Relaxed point defects in AgNaCl2 (R-3m)

Each is one defect in a periodic cell, named by the atoms that it adds and removes. Nearby atoms may have rearranged, and its site needn't be the most stable one. Unless it was free, the lattice is the bulk crystal's, which may come from another functional.

Cd in place of one Ag atom (Ag11CdCl24Na12, charge +1), loosely relaxed in r2SCAN:
48
Lattice="-7.9422 2.2927 -6.3627 -1.9856 -8.0246 -6.3627 -9.9278 1.1464 6.3627" pbc="T T T"
Na -9.926 -3.42 -9.479
Cl -11.933 -2.292 -7.957
Cl -9.924 -5.731 -7.928
Cl -5.925 -5.736 -7.933
Cl -7.93 -2.262 -7.934
Ag -15.826 -4.591 -6.351
Ag -11.917 -4.583 -6.365
Ag -7.952 -4.588 -6.371
Ag -4.004 -4.534 -6.364
Ag -9.952 -1.198 -6.373
Ag -5.928 -1.199 -6.364
Ag -13.899 -1.148 -6.363
Cd -7.941 2.29 -6.363
Cl -3.853 -6.94 -4.851
Cl -7.936 0.13 -4.851
Cl -7.928 -6.885 -4.774
Cl -17.976 -3.503 -4.837
Cl -5.98 -3.454 -4.772
Cl -13.892 -3.421 -4.769
Cl -9.926 -3.424 -4.77
Cl -11.871 0.026 -4.82
Na -13.92 -5.727 -3.25
Na -9.908 -5.723 -3.239
Na -5.975 -5.729 -3.165
Na -15.877 -2.287 -3.177
Na -11.913 -2.273 -3.2
Na -7.943 -2.313 -3.164
Na -3.982 -2.302 -3.188
Na -13.889 1.135 -3.199
Na -9.947 1.135 -3.126
Na -5.937 1.136 -3.116
Cl -9.929 -1.163 -1.594
Cl -5.961 -1.167 -1.595
Cl -13.882 -1.137 -1.594
Cl -11.931 2.297 -1.595
Cl -11.921 -4.719 -1.515
Cl -7.985 -4.613 -1.546
Cl -1.879 -1.087 -1.528
Cl -16.005 2.351 -1.516
Ag -9.908 -3.392 0.007
Ag -11.905 0.004 0.001
Ag -7.938 -0.005 -0.003
Ag -4.029 0.005 -0.011
Cl -11.929 -2.324 1.568
Cl -7.926 -2.3 1.59
Cl -13.932 1.147 1.568
Cl -9.929 1.147 1.561
Na -9.929 -1.166 3.109

Cd in place of one Ag atom (Ag11CdCl24Na12, charge -1), relaxed in r2SCAN:
48
Lattice="-7.9422 2.2927 -6.3627 -1.9856 -8.0246 -6.3627 -9.9278 1.1464 6.3627" pbc="T T T"
Na -9.952 -3.348 -9.361
Cl -11.965 -2.292 -7.995
Cl -5.838 -5.703 -7.949
Cl -7.898 -2.135 -7.854
Cl -9.891 -5.684 -7.827
Ag -16.93 -4.663 -6.451
Ag -11.954 -4.494 -6.373
Ag -7.911 -4.48 -6.391
Ag -13.816 -1.269 -6.372
Cd -7.923 2.183 -6.387
Ag -9.353 -0.382 -6.288
Cl -7.776 -6.928 -4.989
Cl -11.583 -0.105 -4.861
Cl -9.878 -3.473 -4.758
Cl -3.897 -6.892 -4.72
Cl -6.018 -3.561 -4.736
Cl -13.843 -3.384 -4.747
Cl -17.808 -3.232 -4.344
Cl -7.882 -0.313 -3.995
Na -13.581 0.988 -3.464
Na -9.909 -5.794 -3.407
Na -13.966 -5.67 -3.404
Na -4.128 -2.336 -3.34
Na -5.968 -5.839 -3.162
Na -11.792 -2.337 -3.191
Na -15.747 -2.177 -3.056
Na -9.869 1.1 -2.976
Na -5.893 1.173 -2.992
Na -7.944 -2.64 -2.912
Cl -15.628 2.094 -2.381
Cl -2.177 -1.096 -2.029
Cl -11.934 -4.663 -1.666
Cl -13.751 -1.145 -1.645
Cl -11.885 2.237 -1.622
Cl -8.009 -4.916 -1.515
Cl -9.953 -1.315 -1.387
Cl -5.844 -1.268 -1.443
Ag -3.768 -0.04 -0.069
Ag -9.992 -3.639 0.046
Ag -13.939 -3.348 -0.011
Ag -7.895 -0.067 -0.015
Ag -12.013 0.04 0.017
Ag -16.434 0.935 -0.011
Cl -7.878 -2.443 1.426
Cl -9.972 1.145 1.447
Cl -14.061 1.201 1.46
Cl -11.982 -2.367 1.567
Na -9.952 -1.189 2.965
